Relaxed structures from a DFT study of these cases:
- an O vacancy with added N near the interface of amorphous HfO2 on amorphous InGa3Zn2O8
- an O vacancy near the interface of amorphous HfO2 on amorphous InGa3Zn2O8

They can include metastable forms and reference structures, such as a clean host or a free molecule. Learned potentials proposed many of the starting structures, and made any amorphous part.

A periodic cell (Ga30Hf40In10NO159Zn20, charge +1), relaxed in r2SCAN:
260
Lattice="11 0 0 0 11 0 0 0 25.96" pbc="T T T"
Ga 0.94 4.954 0.122
O 0.633 1.283 0.352
O 5.83 8.78 0.37
Ga 1.657 9.309 0.499
O 4.249 0.054 0.604
O 10.199 5.814 0.684
O 0.199 8.175 0.715
O 4.358 5.799 0.807
Zn 4.882 1.902 0.929
O 3.228 8.427 0.875
In 9.804 2.554 1.161
Zn 7.3 7.648 1.318
O 7.984 9.537 1.295
O 7.156 5.691 1.548
Zn 7.326 0.414 1.688
O 1.656 5.544 1.721
Ga 4.615 9.642 1.921
In 9.926 9.673 1.892
O 1.025 10.34 1.928
Ga 1.41 1.246 2.108
O 3.092 2.04 2.094
O 9.225 0.82 2.223
Zn 5.502 4.633 2.151
Ga 0.163 6.788 2.221
O 5.799 2.687 2.442
O 0.508 2.923 2.435
O 8.661 3.61 2.526
O 9.238 7.489 2.467
In 3.219 6.79 2.562
Zn 2.608 3.806 2.715
Ga 8.727 5.468 2.667
O 4.991 7.954 2.917
O 5.886 10.896 2.885
O 1.434 7.888 3.089
O 3.424 10.208 3.304
O 4.079 4.949 3.442
Zn 4.171 1.099 3.52
O 10.481 5.563 3.494
Zn 7.33 2.716 3.62
Ga 1.674 9.68 3.689
Ga 0.176 3.965 3.949
O 1.115 0.669 4.03
O 9.979 9.689 4.027
O 7.993 6.001 4.326
In 10.008 0.777 4.455
In 8.908 7.91 4.526
Ga 6.712 10.556 4.481
O 1.873 4.081 4.632
Ga 5.344 7.809 4.699
O 6.979 8.789 4.762
O 7.943 0.952 4.867
O 3.177 6.832 4.928
O 10.175 2.882 5.039
O 3.69 1.839 5.202
O 6.561 3.464 5.197
Ga 3.366 5.018 5.237
O 1.589 9.337 5.545
Ga 7.062 5.129 5.605
O 5.684 6.337 5.729
O 5.843 0.19 5.963
In 1.88 1.216 5.959
Zn 4.971 2.821 6.186
Ga 2.648 8.011 6.184
O 4.478 8.647 6.329
O 9.708 7.839 6.438
O 10.747 0.306 6.515
Zn 10.926 9.325 6.579
Ga 7.414 1.108 6.732
Ga 10.396 3.328 6.81
O 3.978 4.436 6.887
Ga 4.686 10.347 7.083
O 1.014 2.585 7.301
O 10.484 5.08 7.301
O 7.864 5.176 7.291
Zn 5.589 7.232 7.409
O 2.985 10.996 7.375
O 6.247 2.267 7.593
O 9.018 2.268 7.557
Ga 9.083 6.568 7.613
O 1.937 7.422 7.759
O 8.256 10.724 7.75
Ga 9.888 0.565 8.187
O 7.346 7.625 8.213
Zn 0.874 5.83 8.295
O 0.329 9.816 8.623
O 5.708 10.346 8.603
In 7.64 3.569 8.668
Ga 4.167 4.632 8.806
Ga 7.399 9.399 8.833
O 4.501 6.625 8.893
Ga 2.141 10.315 8.87
Zn 1.736 2.619 9.005
Zn 5.436 1.475 9.185
O 3.733 2.833 9.173
O 10.164 6.87 9.196
Ga 2.802 7.361 9.464
O 5.98 4.595 9.616
O 2.331 5.44 9.616
O 3.401 9.15 9.556
O 1.922 0.745 9.963
O 9.878 0.989 10.015
Ga 10.684 8.668 9.977
O 7.141 2.032 10.1
O 8.919 9.313 10.106
In 6.306 6.628 10.174
O 8.845 4.148 10.434
O 6.402 8.823 10.486
O 1.28 7.823 10.605
Ga 4.817 9.855 10.636
Ga 9.535 5.859 10.68
O 4.82 0.672 10.799
O 1.117 3.121 10.754
Ga 8.294 0.93 11.008
Zn 0.451 0.441 11.118
In 3.29 1.978 11.191
O 8.13 6.853 11.189
Ga 1.836 4.772 11.424
Zn 7.192 3.478 11.522
O 3.548 4.008 11.707
O 10.958 5.314 11.698
Ga 7.938 8.808 11.672
O 5.068 6.661 11.864
O 0.07 9.611 11.877
In 10.244 3.164 12.019
O 7.714 10.682 12.221
O 4.435 9.312 12.345
O 8.333 2.117 12.502
Ga 4.739 5.044 12.542
Ga 1.122 8.056 12.494
O 10.959 1.308 12.799
O 2.115 6.342 12.826
O 2.8 0.948 12.929
O 6.294 4.174 12.995
Zn 5.668 8.059 13.145
O 1.299 3.736 13.303
O 10.585 7.394 13.416
O 7.564 8.26 13.37
Zn 10.388 10.445 13.468
Zn 3.453 10.234 13.596
O 9.722 4.21 13.859
Hf 0.277 5.518 13.879
Hf 7.442 0.838 14.077
Hf 1.531 1.942 14.081
O 2.087 8.63 14.083
O 4.362 5.247 14.409
Zn 8.928 7.462 14.461
O 5.739 2.074 14.722
Hf 3.208 6.932 14.69
O 8.961 10.713 14.739
Hf 5.861 4.064 15.041
O 4.948 7.956 14.957
O 0.616 10.924 15.054
O 6.143 10.641 15.221
O 8.452 2.167 15.357
O 1.731 5.641 15.358
O 2.991 2.379 15.504
O 3.363 10.55 15.507
O 0.297 2.372 15.683
O 7.452 5.073 15.664
O 10.177 5.93 15.669
Hf 9.275 4.056 15.881
Hf 9.972 0.916 16.088
Hf 4.63 0.99 16.088
O 8.024 7.913 16.1
Hf 1.621 9.514 16.128
Hf 6.222 8.885 16.352
O 2.739 7.673 16.598
O 0.066 8.149 16.659
Hf 1.876 3.023 17.138
O 5.505 4.065 17.078
Hf 0.792 6.255 17.052
O 0.061 4.146 17.164
O 5.574 7.222 17.545
O 10.245 10.438 17.452
O 6.01 1.252 17.561
Hf 9.214 8.59 17.623
O 8.552 4.36 17.828
Hf 6.911 5.64 17.786
O 7.582 9.794 17.775
O 3.582 1.929 17.885
O 9.593 1.899 17.873
O 5.019 9.751 17.863
O 2.264 10.075 17.895
O 2.304 4.855 18.006
Hf 3.774 8.124 18.41
O 1.139 1.734 18.488
O 8.306 6.975 18.641
Hf 5.355 2.858 18.774
O 10.873 5.832 18.895
Hf 10.151 3.716 18.971
O 1.758 7.56 19.001
Hf 6.499 10.973 19.141
Hf 10.175 0.454 19.221
Hf 2.782 0.512 19.284
O 6.312 4.757 19.528
O 10.215 8.563 19.478
O 7.026 2.164 19.725
O 3.956 6.473 19.658
Hf 1.877 5.651 19.886
O 4.737 0.947 19.963
O 3.36 9.448 20.098
O 8.436 10.825 20.055
O 0.878 10.832 20.184
O 0.87 3.909 20.294
Hf 9.542 6.723 20.262
O 10.013 2.11 20.405
O 4.332 3.472 20.446
O 9.089 4.718 20.498
Hf 1.093 8.824 20.496
O 6.224 9.692 20.79
O 2.486 1.607 21.119
Hf 7.558 3.516 21.131
Hf 4.798 5.376 21.212
O 0.437 6.849 21.264
Hf 0.677 2.289 21.513
O 8.287 7.619 21.572
O 2.736 5.619 21.719
Hf 8.144 9.669 21.743
Hf 4.482 9.094 21.885
O 10.29 9.567 21.931
Hf 4.29 2.035 22.015
O 6.708 5.064 22.097
O 5.289 7.207 22.084
O 2.336 8.517 22.145
O 6.332 2.214 22.394
O 4.428 10.996 22.585
O 8.826 2.966 22.682
O 4.302 3.968 22.909
Hf 1.693 6.785 23.046
O 0.638 3.479 23.11
O 0.475 1.001 23.224
Hf 7.124 6.823 23.2
O 8.449 0.074 23.289
O 6.955 8.905 23.316
O 8.978 5.946 23.665
Hf 10.917 10.114 23.714
Hf 7.551 1.777 23.919
Hf 9.851 4.196 23.921
O 0.398 8.153 23.93
O 3.259 1.71 24.044
O 4.248 8.896 24.042
O 0.423 5.748 24.408
O 3.137 6.375 24.398
O 5.86 5.99 24.648
Hf 3.884 10.802 24.598
O 6.114 0.318 24.683
Hf 1.37 2.162 24.702
Hf 4.138 4.501 24.797
O 1.854 10.275 24.88
O 9.62 9.614 25.127
Hf 7.534 9.697 25.143
O 8.357 3.329 25.177
Hf 10.015 7.266 25.165
O 8.004 7.586 25.253
O 2.378 3.832 25.498
Hf 4.534 7.435 25.498
O 5.489 3.301 25.623
O 10.841 3.472 25.554
N 7.144 0.76 25.726
Zn 7.02 4.59 25.879

A periodic cell (Ga30Hf40In10NO159Zn20, charge -1), relaxed in r2SCAN:
260
Lattice="11 0 0 0 11 0 0 0 25.96" pbc="T T T"
O 6.361 8.621 0.187
O 0.915 1.279 0.265
Ga 1.815 9.312 0.529
O 4.249 0.017 0.6
Ga 0.792 4.464 0.707
O 0.634 7.925 0.742
O 4.535 5.789 0.752
In 9.283 2.412 0.926
O 3.481 8.467 0.936
Zn 4.542 1.977 0.992
O 10.297 5.713 0.999
Zn 6.841 0.766 1.545
O 7.205 5.933 1.735
O 1.882 5.539 1.837
Zn 7.162 8.036 1.924
In 9.848 9.894 1.876
O 1.068 10.287 1.919
Ga 1.133 1.31 2.111
Zn 5.703 4.649 2.093
Ga 4.411 9.792 2.086
O 3.028 1.979 2.233
O 6.043 2.699 2.154
O 10.096 1.01 2.348
O 0.668 3.27 2.275
Ga 0.493 6.803 2.287
O 9.191 7.768 2.295
O 7.804 10.104 2.378
O 8.785 3.666 2.541
In 3.447 6.802 2.544
Ga 8.902 5.551 2.558
O 5.588 0.106 2.923
Zn 2.764 3.778 2.855
O 5.231 8.094 2.907
O 1.654 7.88 3.211
O 4.284 4.936 3.445
O 3.312 10.1 3.533
Zn 7.407 2.811 3.593
O 10.584 5.804 3.598
Zn 3.947 0.972 3.731
Ga 1.475 9.681 3.767
Ga 0.273 4.135 3.914
O 1.222 0.792 4.094
O 10.353 9.684 4.059
Ga 6.946 10.519 4.085
O 8.17 6.07 4.282
In 10.136 0.861 4.51
In 9.117 7.955 4.474
O 1.964 4.239 4.669
Ga 5.491 7.897 4.746
O 8.047 0.991 4.763
O 7.147 8.816 4.782
O 3.407 6.899 4.899
O 10.326 3.009 5.013
O 6.611 3.565 5.121
Ga 3.525 5.086 5.235
O 3.716 1.947 5.313
Ga 7.22 5.201 5.544
O 5.916 0.107 5.712
O 5.833 6.383 5.715
O 1.63 9.37 5.653
In 1.928 1.251 6.053
Ga 2.742 8.045 6.141
Zn 5.082 2.906 6.173
O 4.575 8.656 6.347
O 9.758 7.924 6.457
O 10.846 0.39 6.586
Ga 7.356 0.949 6.572
Zn 10.997 9.374 6.697
Ga 10.527 3.456 6.786
O 4.113 4.511 6.898
Ga 4.791 10.396 6.956
O 10.585 5.212 7.238
O 1.138 2.723 7.316
O 7.958 5.199 7.263
O 3.106 0.029 7.401
Zn 5.654 7.22 7.413
O 6.362 2.216 7.496
O 9.192 2.422 7.586
Ga 9.15 6.62 7.598
O 2.085 7.414 7.737
O 8.345 10.775 7.686
Ga 9.885 0.743 8.173
O 7.411 7.644 8.21
Zn 0.963 5.887 8.282
O 5.83 10.416 8.468
In 7.703 3.562 8.613
O 0.472 9.788 8.658
Ga 4.232 4.639 8.813
Ga 7.461 9.434 8.786
O 4.574 6.63 8.909
Ga 2.261 10.324 8.887
Zn 1.801 2.646 9.037
Zn 5.502 1.438 9.115
O 3.816 2.832 9.17
O 10.221 6.901 9.204
Ga 2.879 7.375 9.472
O 6.055 4.593 9.595
O 2.39 5.444 9.616
O 3.499 9.157 9.611
O 1.99 0.762 9.973
O 9.91 1.004 10.025
O 7.183 2.025 10.042
Ga 10.743 8.695 9.989
O 8.954 9.342 10.078
In 6.36 6.639 10.166
O 8.87 4.154 10.426
O 6.435 8.851 10.442
O 1.356 7.825 10.61
Ga 9.571 5.862 10.656
Ga 4.87 9.848 10.73
O 4.887 0.663 10.762
O 1.126 3.132 10.759
Ga 8.303 0.924 10.996
Zn 0.499 0.449 11.11
In 3.374 1.972 11.2
O 8.173 6.868 11.163
Ga 1.848 4.782 11.424
Zn 7.193 3.476 11.486
Ga 7.966 8.811 11.647
O 3.556 4.013 11.689
O 10.983 5.327 11.686
O 0.085 9.608 11.839
O 5.118 6.687 11.859
In 10.251 3.141 11.992
O 7.701 10.673 12.197
O 4.55 9.361 12.445
O 8.326 2.104 12.478
Ga 4.745 5.069 12.515
Ga 1.143 8.045 12.489
O 10.986 1.293 12.799
O 2.119 6.325 12.829
O 2.837 0.946 12.932
O 6.235 4.104 12.958
Zn 5.728 8.032 13.221
O 1.299 3.734 13.324
O 7.624 8.245 13.35
O 10.602 7.419 13.41
Zn 10.371 10.417 13.447
Zn 3.464 10.223 13.661
O 9.713 4.189 13.796
Hf 0.245 5.525 13.865
Hf 7.402 0.803 14.072
Hf 1.559 1.951 14.083
O 2.112 8.627 14.058
O 4.297 5.246 14.362
Zn 8.931 7.479 14.537
O 5.711 2.015 14.692
Hf 3.17 6.923 14.711
O 8.918 10.683 14.713
Hf 5.728 4.009 15.032
O 4.915 7.935 14.98
O 0.523 10.791 15.045
O 8.45 2.136 15.319
O 6.121 10.613 15.281
O 1.648 5.671 15.369
O 3.015 2.447 15.498
O 7.308 5.068 15.568
O 10.054 5.959 15.601
O 3.299 10.578 15.55
O 0.383 2.199 15.734
Hf 9.113 4.097 15.788
Hf 9.927 0.851 16.092
Hf 4.588 1.002 16.118
O 7.934 7.915 16.143
Hf 1.548 9.458 16.156
Hf 6.141 8.865 16.449
O 2.683 7.672 16.604
O 10.976 8.11 16.706
O 5.394 3.91 17.018
O 10.928 4.119 17.047
Hf 1.799 2.992 17.148
Hf 0.669 6.207 17.088
O 10.087 10.381 17.485
O 5.917 1.193 17.628
O 5.446 7.166 17.556
O 8.403 4.258 17.693
Hf 9.11 8.487 17.75
Hf 6.811 5.608 17.811
O 9.482 1.826 17.872
O 3.462 1.882 17.898
O 7.463 9.685 17.929
O 2.123 10.101 17.89
O 2.153 4.825 18.02
O 4.917 9.689 17.96
Hf 3.649 8.062 18.449
O 0.997 1.767 18.536
O 8.209 6.831 18.664
Hf 5.244 2.834 18.823
Hf 10.008 3.635 18.887
O 10.711 5.759 18.898
O 1.614 7.5 18.985
Hf 10.05 0.412 19.239
Hf 6.372 10.932 19.244
Hf 2.635 0.499 19.324
O 6.025 4.763 19.418
O 10.096 8.44 19.555
O 3.788 6.448 19.704
O 6.881 2.084 19.816
Hf 1.734 5.618 19.945
O 4.587 0.926 19.991
O 3.209 9.397 20.096
O 8.344 10.797 20.121
O 8.79 4.503 20.233
O 0.746 10.778 20.166
O 0.676 3.893 20.301
Hf 9.433 6.465 20.441
O 9.8 2.071 20.466
O 4.146 3.444 20.455
Hf 0.937 8.762 20.544
O 6.119 9.746 20.965
O 2.302 1.638 21.103
Hf 4.682 5.317 21.221
Hf 7.58 3.244 21.322
O 0.366 6.78 21.276
O 8.029 7.661 21.291
Hf 0.49 2.293 21.535
O 2.595 5.582 21.781
Hf 8.121 9.593 21.777
Hf 4.324 9.025 21.869
O 10.295 9.465 21.941
Hf 4.139 2.014 22.017
O 6.579 4.878 22
O 5.278 7.166 22.018
O 2.239 8.419 22.18
O 9.066 5.656 22.431
O 6.138 2.146 22.486
O 4.077 10.939 22.468
Hf 7.23 6.641 22.931
O 8.572 2.837 23.027
O 4.181 4.018 22.957
O 0.351 3.499 23.096
Hf 1.571 6.735 23.143
O 0.418 0.922 23.221
O 8.692 10.727 23.449
O 7.233 8.666 23.485
Hf 10.676 10.135 23.773
O 3.137 1.732 23.975
Hf 9.615 4.421 23.956
O 0.232 8.185 23.988
O 4.353 8.923 24.023
Hf 6.948 2.2 24.432
O 0.193 5.776 24.425
O 3.123 6.464 24.449
O 5.962 0.273 24.472
O 5.829 6.027 24.512
Hf 3.84 10.856 24.52
Hf 1.253 2.244 24.628
O 8.494 6.413 24.725
Hf 4.043 4.57 24.844
O 1.893 10.136 24.866
Hf 7.472 10.041 25.025
O 8.029 3.811 25.268
O 5.307 3.031 25.408
Hf 10.189 7.274 25.447
Hf 4.727 7.524 25.411
O 2.271 3.868 25.548
O 10.617 3.391 25.576
O 9.498 9.388 25.63
N 7.937 1.024 25.948
Zn 7.187 5.438 25.859

A periodic cell (Ga30Hf40In10NO159Zn20, charge +3, net moment 2 μB), relaxed in r2SCAN:
260
Lattice="11 0 0 0 11 0 0 0 25.96" pbc="T T T"
N 8.214 1.242 0.164
O 5.947 8.663 0.417
O 1.029 1.363 0.504
Ga 1.737 9.29 0.484
O 4.108 10.818 0.633
O 7.79 0.208 0.705
Zn 7.349 3.123 0.739
O 4.438 5.576 0.655
O 0.249 8.157 0.714
O 9.704 6.158 0.988
O 3.253 8.266 0.952
In 10.297 2.528 1.362
Zn 4.986 1.325 1.474
O 1.686 5.664 1.481
O 7.055 5.718 1.709
In 9.979 9.812 1.813
Zn 6.852 7.687 1.929
Ga 4.479 9.524 2.009
O 1.179 10.25 1.975
O 6.067 2.771 2.095
Ga 0.263 6.709 2.054
Zn 5.424 4.661 2.152
Ga 1.62 1.118 2.274
O 8.694 3.506 2.348
O 9.783 0.804 2.414
O 8.533 8.434 2.383
O 3.354 1.704 2.502
Ga 8.778 5.381 2.532
In 3.167 6.678 2.65
O 0.896 2.939 2.68
O 5.088 7.81 2.888
O 5.696 10.858 2.86
O 1.376 7.703 3.182
O 10.508 5.577 3.373
O 4.092 4.889 3.529
Zn 7.445 2.601 3.613
Zn 2.988 3.221 3.615
O 3.375 9.765 3.563
Ga 1.442 9.489 3.814
Ga 0.359 4.104 4.034
O 10.357 9.587 4.03
Zn 4 0.514 4.053
O 1.28 0.585 4.159
O 8.107 6.081 4.182
Ga 6.725 10.577 4.333
In 10.149 0.762 4.501
In 8.923 8.033 4.461
O 7.994 0.921 4.787
Ga 5.277 7.858 4.752
O 6.936 8.833 4.782
O 1.932 4.348 4.934
O 3.344 6.989 4.927
O 10.266 2.956 5.009
O 6.542 3.529 5
O 3.597 1.974 5.238
Ga 3.54 5.211 5.389
Ga 7.159 5.164 5.46
O 5.742 6.323 5.668
O 1.585 9.306 5.694
O 5.777 0.232 5.821
In 1.854 1.126 6.135
Zn 5.03 2.876 6.173
Ga 2.721 8.062 6.284
O 9.671 7.847 6.394
O 4.557 8.629 6.441
O 10.774 0.288 6.543
Ga 7.424 1.056 6.678
Zn 10.923 9.268 6.698
Ga 10.426 3.362 6.8
O 4.133 4.486 6.956
Ga 4.787 10.344 7.104
O 7.895 5.162 7.174
O 10.508 5.098 7.328
O 0.992 2.562 7.374
Zn 5.68 7.117 7.418
O 3.079 10.98 7.426
O 6.295 2.262 7.51
O 9.032 2.277 7.488
Ga 9.106 6.566 7.59
O 8.309 10.698 7.662
O 2.033 7.341 7.792
Ga 9.875 0.628 8.175
O 7.403 7.593 8.217
Zn 0.905 5.815 8.35
In 7.676 3.583 8.612
O 0.417 9.781 8.638
O 5.84 10.421 8.564
Ga 7.459 9.386 8.812
Ga 4.214 4.621 8.89
O 4.567 6.595 8.922
Ga 2.215 10.285 8.929
Zn 1.77 2.632 9.053
Zn 5.472 1.482 9.16
O 3.781 2.812 9.177
O 10.203 6.891 9.183
Ga 2.87 7.335 9.511
O 3.499 9.127 9.563
O 6.049 4.576 9.656
O 2.378 5.415 9.657
O 1.967 0.733 9.985
O 9.892 0.999 9.993
O 7.177 2.033 10.026
Ga 10.724 8.677 9.996
O 8.948 9.33 10.077
In 6.347 6.629 10.21
O 8.868 4.162 10.38
O 6.432 8.825 10.46
O 1.341 7.831 10.614
Ga 9.564 5.866 10.656
Ga 4.867 9.847 10.691
O 4.878 0.663 10.791
O 1.122 3.105 10.779
Ga 8.297 0.944 10.985
Zn 0.464 0.459 11.112
In 3.343 1.949 11.213
O 8.175 6.869 11.188
Zn 7.176 3.505 11.454
Ga 1.85 4.742 11.464
O 3.577 3.984 11.701
O 10.966 5.31 11.695
Ga 7.966 8.823 11.657
O 5.065 6.669 11.863
O 0.072 9.608 11.851
In 10.227 3.17 12.006
O 7.732 10.691 12.197
O 4.484 9.319 12.385
O 8.31 2.14 12.463
Ga 4.75 5.045 12.534
Ga 1.138 8.053 12.493
O 10.941 1.308 12.79
O 2.124 6.328 12.833
O 2.799 0.93 12.935
O 6.314 4.187 12.973
Zn 5.699 8.04 13.166
O 1.305 3.742 13.302
O 10.601 7.404 13.409
O 7.587 8.27 13.352
Zn 10.365 10.437 13.445
Zn 3.456 10.22 13.611
O 9.724 4.202 13.856
Hf 0.266 5.523 13.875
Hf 7.423 0.846 14.051
Hf 1.517 1.941 14.063
O 2.098 8.626 14.072
O 4.354 5.234 14.395
Zn 8.935 7.469 14.457
O 5.723 2.072 14.678
Hf 3.2 6.911 14.681
O 8.938 10.724 14.722
Hf 5.856 4.055 15.009
O 4.936 7.942 14.957
O 0.574 10.894 15.044
O 6.123 10.648 15.211
O 8.432 2.179 15.341
O 1.711 5.636 15.363
O 2.981 2.401 15.477
O 3.342 10.554 15.519
O 0.31 2.336 15.69
O 7.426 5.09 15.66
O 10.146 5.954 15.652
Hf 9.236 4.08 15.862
Hf 9.942 0.916 16.075
Hf 4.596 1.014 16.052
O 7.999 7.944 16.076
Hf 1.602 9.503 16.101
Hf 6.193 8.894 16.337
O 2.717 7.663 16.588
O 0.041 8.16 16.66
O 5.481 4.036 17.044
Hf 0.769 6.263 17.047
Hf 1.844 3.026 17.111
O 0.023 4.154 17.129
O 5.545 7.204 17.535
O 10.168 10.454 17.467
O 5.944 1.248 17.552
Hf 9.18 8.595 17.603
O 8.523 4.359 17.829
Hf 6.868 5.621 17.77
O 7.537 9.787 17.782
O 3.514 1.911 17.858
O 9.553 1.911 17.873
O 4.979 9.722 17.873
O 2.179 10.082 17.89
O 2.265 4.837 18.006
Hf 3.756 8.075 18.382
O 1.065 1.781 18.516
O 8.285 6.962 18.605
Hf 5.298 2.867 18.758
Hf 10.129 3.71 18.942
O 10.852 5.809 18.895
O 1.723 7.514 18.97
Hf 6.42 10.949 19.102
Hf 2.683 0.528 19.243
Hf 10.102 0.475 19.219
O 6.213 4.752 19.495
O 10.195 8.553 19.472
O 3.905 6.436 19.646
O 6.967 2.166 19.711
Hf 1.86 5.613 19.892
O 4.644 0.947 19.954
O 3.291 9.395 20.069
O 8.36 10.846 20.051
Hf 9.513 6.703 20.212
O 0.799 10.813 20.157
O 0.816 3.899 20.323
O 4.172 3.462 20.374
Hf 1.085 8.816 20.422
O 9.873 2.14 20.465
O 9.053 4.697 20.492
O 6.148 9.682 20.754
O 2.365 1.577 21.117
Hf 7.654 3.382 21.156
Hf 4.792 5.307 21.15
O 0.387 6.87 21.251
Hf 0.584 2.305 21.549
O 8.222 7.67 21.456
Hf 8.077 9.702 21.714
O 2.697 5.659 21.763
Hf 4.431 9.029 21.811
Hf 4.193 1.955 21.906
O 6.734 4.969 22.034
O 5.298 7.147 21.983
O 10.157 9.659 21.968
O 2.287 8.494 22.139
O 6.276 2.017 22.277
O 4.292 10.899 22.488
O 4.362 3.927 22.837
O 8.673 2.876 22.912
Hf 1.561 6.843 22.986
Hf 7.15 6.774 22.984
O 0.603 3.513 23.119
O 6.864 8.865 23.229
O 0.397 0.996 23.3
O 9.083 6.02 23.506
O 8.403 10.948 23.485
Hf 10.664 10.185 23.775
O 3.258 1.648 23.944
O 0.213 8.215 23.897
Hf 7.197 1.704 23.95
Hf 9.809 4.216 24.012
O 4.244 8.801 24.052
O 5.786 5.99 24.494
Hf 3.894 10.78 24.529
O 6.024 0.132 24.639
O 0.346 5.784 24.602
O 2.904 6.387 24.565
Hf 1.401 2.179 24.71
Hf 4.532 4.247 24.748
O 1.815 10.221 24.864
Hf 7.335 9.563 25.033
O 5.862 2.847 25.134
O 7.893 7.489 25.062
Hf 9.942 7.302 25.205
O 2.642 3.741 25.341
O 8.245 4.058 25.313
O 9.447 9.527 25.416
O 10.806 3.344 25.528
Hf 4.493 7.378 25.464
Ga 1.77 5.298 25.697
Zn 7.362 5.709 25.765
